Crystal record: Cs3RbNa2P2 (P3m1)

Cs3RbNa2P2 was derived from Rb2NaP (P63/mmc; itself a constructed crystal) by replacing 75% of the Rb by Cs in an ordered pattern.

The geometry is from r2SCAN (our DFT code, 500 eV cutoff) under symmetry constraints. Single-point runs followed with G0W0@PBE (VASP). Values from PBEsol (our DFT code) follow a separate relaxation.

Computing times, on virtual CPUs of a shared AMD EPYC server
Method | k-points | One run
r2SCAN (our DFT code) | 6×6×2 | 34 s on 1 CPU
r2SCAN (GPAW) | 6×6×2 | not given
PBEsol (our DFT code) | 6×6×2 | 19 s on 1 CPU
HSE06 (our DFT code) | 6×6×2 | 78 s on 2 CPUs
G0W0@PBE (VASP) | 3×3×1 | not given
evGW0@r2SCAN (VASP) | 3×3×1 | not given
One run is the wall time to compute the 8-atom cell from scratch, at fixed geometry with those k-points, plus any analysis of its bands, orbitals and charges, which differs between methods.

The G0W0@PBE gap is rough, as its basis and k-mesh aren't fully converged. The formation energy's elemental references include orthorhombic P.

data_Cs3RbNa2P2
_symmetry_space_group_name_H-M 'P3m1'
_symmetry_Int_Tables_number 156
_cell_length_a 5.275
_cell_length_b 5.275
_cell_length_c 12.574
_cell_angle_alpha 90
_cell_angle_beta 90
_cell_angle_gamma 120
loop_
_atom_site_label
_atom_site_fract_x
_atom_site_fract_y
_atom_site_fract_z
Na1 0 0 0.2629
Na2 0 0 0.7415
P1 0.3333 0.6667 0.2626
P2 0.6667 0.3333 0.7422
Cs1 0.3333 0.6667 0.5858
Rb1 0.6667 0.3333 0.4048
Cs2 0.6667 0.3333 0.1018
Cs3 0.3333 0.6667 0.8984

Method | Band gap (eV) | Formation energy (eV/atom) | Volume per atom (Å³) | Bulk modulus (GPa)
r2SCAN | 0.70 | −0.356 | 37.88 | n/a
G0W0@PBE | 0.88 | n/a | n/a | n/a
PBEsol | 0.42 | −0.252 | 36.30 | 10

In r2SCAN the gap is indirect; the valence edge is mainly P p; the conduction edge is mainly Cs s and P s. The self-consistent evGW0@r2SCAN in the program VASP gives a band gap of 1.07 eV.

At 0 K, r2SCAN finds no imaginary vibration at the zone centre. Its r2SCAN energy of mixing from Rb2NaP and Cs2NaP in the P63/mmc structure is +4 meV/atom.